Relaxed structures: Fm-3m Al(100) on P63/mmc NiAs(10-11)

11 cells of Al(100) on 4 of NiAs(10-11), with [013] along [2-1-1-3]; the film is strained by +0.6% and −3.3% in the plane and +1.7% along its normal. The learned potential PET-MAD placed the film on the substrate, for up to three pairs of terminations. DFT then relaxed up to 6 Å on each side of the interface, with the rest of the substrate held and the rest of the film rigid, and the same atoms of each slab alone.

The interface (Al66As40Ni40), relaxed in r2SCAN+rVV10:
146
Lattice="1.7967 5.8887 0 -12.5771 5.8887 0 0 0 38.4" pbc="T T F"
As -0.002 0.065 7.407
As -8.985 5.954 7.407
As -5.392 5.954 7.407
As -1.798 5.954 7.407
As -3.595 3.06 7.799
As -0.001 3.06 7.799
As -8.985 8.949 7.799
As -5.391 8.949 7.799
Ni -1.798 1.597 7.86
Ni -10.782 7.486 7.86
Ni -7.189 7.486 7.86
Ni -3.595 7.486 7.86
Ni -10.784 5.225 8.91
Ni -7.19 5.225 8.91
Ni -3.597 5.225 8.91
Ni -0.003 5.225 8.91
As -1.796 1.436 10.118
As -10.779 7.325 10.118
As -7.186 7.325 10.118
As -3.592 7.325 10.118
Ni -3.593 3.064 10.249
Ni 0.001 3.064 10.249
Ni -8.983 8.953 10.249
Ni -5.389 8.953 10.249
As -8.984 4.718 10.412
As -5.391 4.718 10.412
As -1.797 4.718 10.412
As -10.781 10.607 10.412
Ni -0.002 0.958 11.626
Ni -8.985 6.847 11.626
Ni -5.392 6.847 11.626
Ni -1.798 6.847 11.626
As -3.594 3.112 12.67
As 0 3.112 12.67
As -8.984 9.001 12.67
As -5.39 9.001 12.67
Ni -8.984 4.721 12.89
Ni -5.39 4.721 12.89
Ni -1.797 4.721 12.89
Ni -10.78 10.61 12.89
As -10.78 6.331 13.111
As -7.187 6.331 13.111
As -3.594 6.331 13.111
As 0 6.331 13.111
Ni -5.351 2.618 14.216
Ni -1.8 2.584 14.211
Ni -10.812 8.471 14.18
Ni -7.175 8.487 14.173
As -8.98 4.738 15.328
As -1.805 4.735 15.299
As -5.412 4.766 15.331
As -10.775 10.642 15.326
Ni -3.623 6.339 15.484
Ni 0 6.324 15.515
Ni -7.244 6.383 15.529
Ni -10.725 6.381 15.609
As -3.593 2.038 15.748
As -8.993 8.027 15.651
As -5.372 8.021 15.691
As 0 2.054 15.779
Ni -3.575 4.19 16.805
Ni -8.978 10.072 16.838
Ni -0.105 4.185 16.851
Ni -7.112 4.282 16.925
As -3.661 6.362 17.878
As -7.235 6.598 17.873
As 0 6.356 17.95
As -10.66 6.416 18.116
Ni -5.359 7.953 18.095
Ni -0.026 2.028 18.239
Ni -3.609 2.071 18.168
As -10.575 9.213 18.273
As -7.222 9.458 18.311
As -5.378 3.593 18.486
As -1.858 3.584 18.526
Ni -1.93 5.795 19.276
Ni 0.306 4.373 19.415
Ni -5.514 5.775 19.374
Ni -8.852 7.909 19.392
Ni -8.259 5.404 19.548
Al -12.5 6.077 19.994
Al -4.381 7.523 20.645
Al -3.366 2.041 20.684
Al -3.667 4.866 20.797
Al -0.548 2.613 20.885
Al -6.606 4.273 20.9
Al -9.923 6.44 20.935
Al -7.085 6.982 20.917
Al -10.415 9.225 20.879
Al -7.645 9.61 20.866
Al -0.832 5.348 21.239
Al -4.907 3.2 22.789
Al -2.165 3.73 22.937
Al -8.201 5.357 22.942
Al -5.394 5.885 22.891
Al -2.689 6.448 22.925
Al -11.477 7.49 22.893
Al -5.929 8.554 22.877
Al -9.206 10.707 22.877
Al -1.611 1.096 22.973
Al -8.709 8.023 23.008
Al 0.68 4.267 23.077
Al -3.3 2.144 24.936
Al -6.548 4.274 24.928
Al -3.797 4.815 24.942
Al -4.273 7.504 24.93
Al 0 0.009 24.965
Al -0.517 2.684 24.984
Al -1.03 5.363 24.98
Al -9.831 6.412 24.978
Al -7.033 6.954 24.966
Al -10.304 9.077 24.995
Al -7.539 9.629 24.954
Al -1.657 1.067 26.986
Al -4.924 3.209 26.986
Al -2.147 3.744 26.986
Al 0.63 4.279 26.986
Al -8.191 5.35 26.986
Al -5.414 5.885 26.986
Al -2.637 6.421 26.986
Al -11.457 7.491 26.986
Al -8.681 8.027 26.986
Al -5.904 8.562 26.986
Al -9.171 10.703 26.986
Al -3.291 2.137 29.024
Al -0.514 2.672 29.024
Al -6.557 4.278 29.024
Al -3.781 4.813 29.024
Al -1.004 5.348 29.024
Al 1.773 5.884 29.024
Al -9.824 6.419 29.024
Al -7.047 6.955 29.024
Al -4.271 7.49 29.024
Al -10.314 9.096 29.024
Al -7.537 9.631 29.024
Al -1.656 1.066 31.074
Al -4.923 3.208 31.074
Al -2.146 3.743 31.074
Al 0.63 4.278 31.074
Al -8.19 5.349 31.074
Al -5.413 5.884 31.074
Al -2.636 6.42 31.074
Al -11.457 7.49 31.074
Al -8.68 8.026 31.074
Al -5.903 8.561 31.074
Al -9.17 10.702 31.074

The strained slab of Fm-3m Al(100) alone (Al66), relaxed in r2SCAN+rVV10:
66
Lattice="1.7967 5.8887 0 -12.5771 5.8887 0 0 0 24" pbc="T T F"
Al -3.287 2.131 6.942
Al -0.51 2.666 6.942
Al -6.554 4.272 6.942
Al -3.777 4.808 6.942
Al -1 5.343 6.942
Al 1.776 5.878 6.942
Al -9.821 6.414 6.942
Al -7.044 6.949 6.942
Al -4.267 7.484 6.942
Al -10.311 9.09 6.942
Al -7.534 9.626 6.942
Al -1.654 1.06 8.986
Al -4.92 3.202 8.986
Al -2.144 3.737 8.986
Al 0.633 4.272 8.986
Al -8.187 5.343 8.986
Al -5.41 5.878 8.986
Al -2.634 6.414 8.986
Al -11.454 7.485 8.986
Al -8.677 8.02 8.986
Al -5.901 8.555 8.986
Al -9.167 10.697 8.986
Al -3.287 2.131 10.997
Al -0.51 2.667 10.997
Al -6.554 4.273 10.997
Al -3.777 4.808 10.997
Al -1 5.343 10.997
Al 1.776 5.879 10.997
Al -9.821 6.414 10.997
Al -7.044 6.949 10.997
Al -4.267 7.485 10.997
Al -10.311 9.091 10.997
Al -7.534 9.626 10.997
Al -1.654 1.061 13.017
Al -4.92 3.202 13.017
Al -2.144 3.738 13.017
Al 0.633 4.273 13.017
Al -8.187 5.344 13.017
Al -5.41 5.879 13.017
Al -2.634 6.414 13.017
Al -11.454 7.485 13.017
Al -8.677 8.02 13.017
Al -5.9 8.556 13.017
Al -9.167 10.697 13.017
Al -3.287 2.13 15.056
Al -0.51 2.666 15.056
Al -6.554 4.272 15.056
Al -3.777 4.807 15.056
Al -1 5.342 15.056
Al 1.776 5.878 15.056
Al -9.821 6.413 15.056
Al -7.044 6.948 15.056
Al -4.267 7.484 15.056
Al -10.311 9.09 15.056
Al -7.534 9.625 15.056
Al -1.653 1.06 17.106
Al -4.92 3.201 17.106
Al -2.143 3.737 17.106
Al 0.634 4.272 17.106
Al -8.186 5.343 17.106
Al -5.41 5.878 17.106
Al -2.633 6.413 17.106
Al -11.453 7.484 17.106
Al -8.676 8.019 17.106
Al -5.9 8.555 17.106
Al -9.166 10.696 17.106

The interface (Al66As40Ni40), relaxed in r2SCAN+rVV10:
146
Lattice="1.7967 5.8887 0 -12.5771 5.8887 0 0 0 38.4" pbc="T T F"
Ni -5.389 3.831 7.368
Ni -1.796 3.831 7.368
Ni -10.78 9.72 7.368
Ni -7.186 9.72 7.368
As 0.002 0.102 7.794
As -8.982 5.99 7.794
As -5.388 5.99 7.794
As -1.795 5.99 7.794
Ni -1.795 1.499 8.313
Ni -10.778 7.388 8.313
Ni -7.185 7.388 8.313
Ni -3.591 7.388 8.313
As -3.594 3.025 8.405
As -0.001 3.025 8.405
As -8.984 8.914 8.405
As -5.391 8.914 8.405
Ni -10.785 5.223 9.472
Ni -7.191 5.223 9.472
Ni -3.598 5.223 9.472
Ni -0.004 5.223 9.472
As -1.795 1.429 10.648
As -10.779 7.318 10.648
As -7.185 7.318 10.648
As -3.592 7.318 10.648
Ni -3.591 3.084 10.805
Ni 0.003 3.084 10.805
Ni -8.981 8.973 10.805
Ni -5.388 8.973 10.805
As -8.984 4.699 11.003
As -5.39 4.699 11.003
As -1.797 4.699 11.003
As -10.781 10.588 11.003
Ni 0 0.955 12.122
Ni -8.984 6.843 12.122
Ni -5.39 6.843 12.122
Ni -1.797 6.843 12.122
As -3.594 3.112 13.223
As 0 3.112 13.223
As -8.984 9.001 13.223
As -5.39 9.001 13.223
Ni -8.984 4.721 13.443
Ni -5.39 4.721 13.443
Ni -1.797 4.721 13.443
Ni -10.78 10.61 13.443
As -10.78 6.331 13.663
As -7.187 6.331 13.663
As -3.594 6.331 13.663
As 0 6.331 13.663
Ni -5.39 2.592 14.764
Ni -1.804 2.604 14.767
Ni -10.769 8.489 14.767
Ni -7.18 8.485 14.771
As -5.385 4.745 15.861
As -8.985 4.761 15.86
As -1.806 4.76 15.862
As -10.778 10.66 15.852
Ni -10.783 6.373 16.09
Ni -7.176 6.351 16.07
Ni -3.596 6.359 16.075
Ni -0.012 6.369 16.071
As -3.598 2.095 16.314
As 0.001 2.09 16.294
As -8.975 7.957 16.301
As -5.384 7.959 16.32
Ni -7.165 4.226 17.397
Ni -3.616 4.263 17.418
Ni 0.012 4.255 17.388
Ni -9.005 10.127 17.399
As 0.049 6.394 18.536
As -7.151 6.327 18.564
As -10.8 6.407 18.581
As -3.603 6.435 18.578
Ni -3.56 2.02 18.729
Ni -0.023 2.079 18.712
Ni -8.922 7.87 18.704
Ni -5.422 7.946 18.736
As -1.819 3.694 18.904
As -10.761 9.461 18.864
As -7.198 9.591 18.862
As -5.372 3.681 19.007
Al -0.094 0.819 20.818
Al -1.185 6.182 20.77
Al -7.163 7.789 20.787
Al -6.618 5.121 20.947
Al -9.857 7.299 20.937
Al -3.413 2.95 20.993
Al -0.473 3.472 20.988
Al -3.888 5.603 20.999
Al -4.47 8.258 21.024
Al -9.394 4.646 21.108
Al -10.326 10.014 21.181
Al -1.727 1.893 22.883
Al -2.205 4.578 22.936
Al 0.519 5.155 22.932
Al -2.724 7.236 22.943
Al -5.013 4.019 22.993
Al -11.037 5.719 23.024
Al -8.249 6.228 22.967
Al -5.529 6.699 22.964
Al -11.507 8.328 22.972
Al -8.703 8.874 22.998
Al -5.972 9.398 22.971
Al -0.117 0.845 24.979
Al -3.342 2.978 24.968
Al -0.584 3.52 24.959
Al -9.395 4.605 24.989
Al -6.633 5.117 24.986
Al -3.861 5.646 24.962
Al -1.09 6.193 24.96
Al -9.89 7.28 24.999
Al -7.106 7.807 24.986
Al -4.327 8.321 24.98
Al -10.386 9.958 24.966
Al -1.727 1.915 27.004
Al -4.994 4.056 27.004
Al -2.217 4.591 27.004
Al 0.56 5.127 27.004
Al -11.037 5.662 27.004
Al -8.26 6.197 27.004
Al -5.484 6.733 27.004
Al -2.707 7.268 27.004
Al -11.527 8.339 27.004
Al -8.75 8.874 27.004
Al -5.974 9.41 27.004
Al -0.093 0.843 29.042
Al -3.36 2.984 29.042
Al -0.583 3.519 29.042
Al -9.404 4.59 29.042
Al -6.627 5.125 29.042
Al -3.85 5.661 29.042
Al -1.074 6.196 29.042
Al -9.894 7.267 29.042
Al -7.117 7.802 29.042
Al -4.34 8.337 29.042
Al -10.384 9.943 29.042
Al -1.726 1.914 31.092
Al -4.993 4.055 31.092
Al -2.216 4.591 31.092
Al 0.561 5.126 31.092
Al -11.036 5.661 31.092
Al -8.26 6.197 31.092
Al -5.483 6.732 31.092
Al -2.706 7.267 31.092
Al -11.526 8.338 31.092
Al -8.75 8.873 31.092
Al -5.973 9.409 31.092
